Relaxed structures: Fm-3m Mg2Si(111) on P63/mmc MoTe2(0001)

4 cells of Mg2Si(111) on 7 of MoTe2(0001), with [1-10] along [5-4-10]; the film is strained by +4.9% and +4.9% in the plane and −1.7% along its normal. The learned potential PET-MAD placed the film on the substrate, for up to three pairs of terminations. DFT then relaxed up to 6 Å on each side of the interface, with the rest of the substrate held and the rest of the film rigid, and the same atoms of each slab alone.

The interface (56 Mg, 28 Mo, 28 Si and 56 Te atoms), relaxed in r2SCAN+rVV10:
168
Lattice="-1.7729 9.2123 0 -7.0916 -6.1415 0 0 0 64" pbc="T T F"
Te -7.097 -2.047 6.698
Te -3.551 -2.047 6.698
Te -5.324 1.024 6.698
Te -1.778 1.024 6.698
Te -7.097 4.094 6.698
Te -3.551 4.094 6.698
Te -1.778 7.165 6.698
Mo -7.099 -4.094 8.488
Mo -5.326 -1.023 8.488
Mo -1.78 -1.023 8.488
Mo -7.099 2.048 8.488
Mo -3.553 2.048 8.488
Mo -5.326 5.119 8.488
Mo -1.78 5.119 8.488
Te -7.098 -2.047 10.282
Te -3.552 -2.047 10.282
Te -5.325 1.023 10.282
Te -1.779 1.023 10.282
Te -7.098 4.094 10.282
Te -3.552 4.094 10.282
Te -1.779 7.165 10.282
Te -7.092 -4.094 13.76
Te -5.319 -1.024 13.76
Te -1.773 -1.024 13.76
Te -7.092 2.047 13.76
Te -3.546 2.047 13.76
Te -5.319 5.118 13.76
Te -1.773 5.118 13.76
Mo -7.092 -2.047 15.555
Mo -3.546 -2.047 15.555
Mo -5.319 1.024 15.555
Mo -1.773 1.024 15.555
Mo -7.092 4.094 15.555
Mo -3.546 4.094 15.555
Mo -1.773 7.165 15.555
Te -7.092 -4.094 17.35
Te -5.319 -1.024 17.35
Te -1.773 -1.024 17.35
Te -7.092 2.047 17.35
Te -3.546 2.047 17.35
Te -5.319 5.118 17.35
Te -1.773 5.118 17.35
Te -7.092 -2.047 20.879
Te -3.546 -2.047 20.879
Te -5.319 1.024 20.879
Te -1.773 1.024 20.879
Te -7.092 4.094 20.879
Te -3.546 4.094 20.879
Te -1.773 7.165 20.879
Mo -7.092 -4.094 22.675
Mo -5.319 -1.024 22.675
Mo -1.773 -1.024 22.675
Mo -7.092 2.047 22.675
Mo -3.546 2.047 22.675
Mo -5.319 5.118 22.675
Mo -1.773 5.118 22.675
Te -7.092 -2.047 24.47
Te -3.546 -2.047 24.47
Te -5.319 1.024 24.47
Te -1.773 1.024 24.47
Te -7.092 4.094 24.47
Te -3.546 4.094 24.47
Te -1.773 7.165 24.47
Te -7.088 -4.06 27.939
Te -5.323 -0.979 27.947
Te -1.774 -0.991 27.916
Te -7.085 2.102 27.947
Te -1.765 5.147 27.938
Te -3.557 2.082 27.963
Te -5.302 5.149 27.95
Mo -7.088 -2.019 29.735
Mo -3.54 -2.01 29.723
Mo -1.769 1.038 29.726
Mo -7.09 4.153 29.745
Mo -1.774 7.207 29.713
Mo -5.341 1.058 29.759
Mo -3.522 4.136 29.754
Te -7.108 -4.066 31.538
Te -5.317 -0.996 31.544
Te -1.77 -1.001 31.501
Te -7.125 2.115 31.532
Te -3.541 2.064 31.524
Te -5.289 5.174 31.54
Te -1.744 5.176 31.531
Mg -7.121 -1.501 34.467
Mg -3.573 1.574 34.482
Mg -7.986 3.071 34.476
Mg -4.493 6.125 34.482
Si -5.369 -3.57 35.187
Si -1.798 -0.494 35.195
Si -6.221 1.022 35.212
Si -2.695 4.117 35.207
Mg -4.46 -1.004 36.103
Mg -0.916 2.072 36.103
Mg -5.353 3.589 36.118
Mg -1.808 6.667 36.103
Mg -5.353 -3.553 37.921
Mg -1.798 -0.476 37.927
Mg -6.231 1.04 37.932
Mg -2.693 4.125 37.929
Si -4.457 -1.001 38.826
Si -0.919 2.08 38.827
Si -5.354 3.609 38.828
Si -1.802 6.684 38.825
Mg -7.121 -1.505 39.703
Mg -3.575 1.566 39.703
Mg -8.007 3.101 39.703
Mg -4.461 6.172 39.703
Mg -4.462 -0.992 41.53
Mg -0.917 2.079 41.53
Mg -5.349 3.614 41.53
Mg -1.803 6.685 41.53
Si -7.12 -1.505 42.41
Si -3.574 1.565 42.41
Si -8.007 3.101 42.41
Si -4.461 6.172 42.41
Mg -5.348 -3.552 43.289
Mg -1.802 -0.482 43.289
Mg -6.234 1.054 43.289
Mg -2.688 4.125 43.289
Mg -7.122 -1.504 45.117
Mg -3.576 1.567 45.117
Mg -8.008 3.102 45.117
Mg -4.462 6.173 45.117
Si -5.347 -3.553 45.997
Si -1.801 -0.482 45.997
Si -6.234 1.054 45.997
Si -2.688 4.124 45.997
Mg -4.461 -0.993 46.875
Mg -0.916 2.077 46.875
Mg -5.348 3.613 46.875
Mg -1.802 6.684 46.875
Mg -5.349 -3.551 48.703
Mg -1.803 -0.48 48.703
Mg -6.235 1.055 48.703
Mg -2.69 4.126 48.703
Si -4.461 -0.994 49.583
Si -0.915 2.077 49.583
Si -5.347 3.613 49.583
Si -1.801 6.683 49.583
Mg -7.121 -1.505 50.462
Mg -3.575 1.566 50.462
Mg -8.007 3.101 50.462
Mg -4.461 6.172 50.462
Mg -4.462 -0.992 52.289
Mg -0.917 2.079 52.289
Mg -5.349 3.614 52.289
Mg -1.803 6.685 52.289
Si -7.12 -1.505 53.15
Si -3.574 1.566 53.15
Si -8.006 3.102 53.15
Si -4.46 6.173 53.15
Mg -5.346 -3.551 54.054
Mg -1.801 -0.481 54.054
Mg -6.233 1.055 54.054
Mg -2.687 4.126 54.054
Mg -7.123 -1.503 55.831
Mg -3.577 1.568 55.831
Mg -8.009 3.103 55.831
Mg -4.464 6.174 55.831
Si -5.351 -3.553 56.795
Si -1.806 -0.482 56.795
Si -6.238 1.054 56.795
Si -2.692 4.124 56.795
Mg -4.464 -0.99 57.349
Mg -0.918 2.081 57.349
Mg -5.351 3.616 57.349
Mg -1.805 6.687 57.349

The strained slab of Fm-3m Mg2Si(111) alone (56 Mg and 28 Si atoms), relaxed in r2SCAN+rVV10:
84
Lattice="-1.7729 9.2123 0 -7.0916 -6.1415 0 0 0 35.84" pbc="T T F"
Mg -7.132 -1.495 6.563
Mg -3.586 1.576 6.563
Mg -8.018 3.111 6.563
Mg -4.472 6.182 6.563
Si -5.357 -3.543 7.118
Si -1.811 -0.472 7.118
Si -6.244 1.063 7.118
Si -2.698 4.134 7.118
Mg -4.468 -0.982 8.09
Mg -0.922 2.089 8.09
Mg -5.355 3.625 8.09
Mg -1.809 6.695 8.09
Mg -5.352 -3.538 9.866
Mg -1.806 -0.467 9.866
Mg -6.238 1.069 9.866
Mg -2.693 4.139 9.866
Si -4.466 -0.978 10.773
Si -0.92 2.092 10.773
Si -5.352 3.628 10.773
Si -1.806 6.699 10.773
Mg -7.125 -1.49 11.63
Mg -3.579 1.581 11.63
Mg -8.011 3.117 11.63
Mg -4.465 6.187 11.63
Mg -4.466 -0.977 13.458
Mg -0.92 2.094 13.458
Mg -5.353 3.63 13.458
Mg -1.807 6.7 13.458
Si -7.124 -1.49 14.338
Si -3.578 1.581 14.338
Si -8.01 3.116 14.338
Si -4.465 6.187 14.338
Mg -5.352 -3.537 15.217
Mg -1.806 -0.466 15.217
Mg -6.238 1.069 15.217
Mg -2.692 4.14 15.217
Mg -7.125 -1.488 17.044
Mg -3.58 1.582 17.044
Mg -8.012 3.118 17.044
Mg -4.466 6.189 17.044
Si -5.351 -3.537 17.924
Si -1.805 -0.466 17.924
Si -6.237 1.069 17.924
Si -2.692 4.14 17.924
Mg -4.465 -0.978 18.803
Mg -0.919 2.093 18.803
Mg -5.352 3.628 18.803
Mg -1.806 6.699 18.803
Mg -5.353 -3.536 20.631
Mg -1.807 -0.465 20.631
Mg -6.239 1.071 20.631
Mg -2.693 4.141 20.631
Si -4.465 -0.978 21.511
Si -0.919 2.093 21.511
Si -5.351 3.628 21.511
Si -1.805 6.699 21.511
Mg -7.125 -1.49 22.389
Mg -3.579 1.581 22.389
Mg -8.011 3.117 22.389
Mg -4.465 6.187 22.389
Mg -4.466 -0.977 24.217
Mg -0.92 2.094 24.217
Mg -5.353 3.63 24.217
Mg -1.807 6.7 24.217
Si -7.123 -1.489 25.078
Si -3.577 1.582 25.078
Si -8.01 3.117 25.078
Si -4.464 6.188 25.078
Mg -5.35 -3.536 25.982
Mg -1.804 -0.465 25.982
Mg -6.237 1.07 25.982
Mg -2.691 4.141 25.982
Mg -7.127 -1.487 27.758
Mg -3.581 1.584 27.758
Mg -8.013 3.119 27.758
Mg -4.467 6.19 27.758
Si -5.355 -3.537 28.723
Si -1.809 -0.466 28.723
Si -6.242 1.069 28.723
Si -2.696 4.14 28.723
Mg -4.468 -0.974 29.277
Mg -0.922 2.097 29.277
Mg -5.354 3.632 29.277
Mg -1.808 6.703 29.277
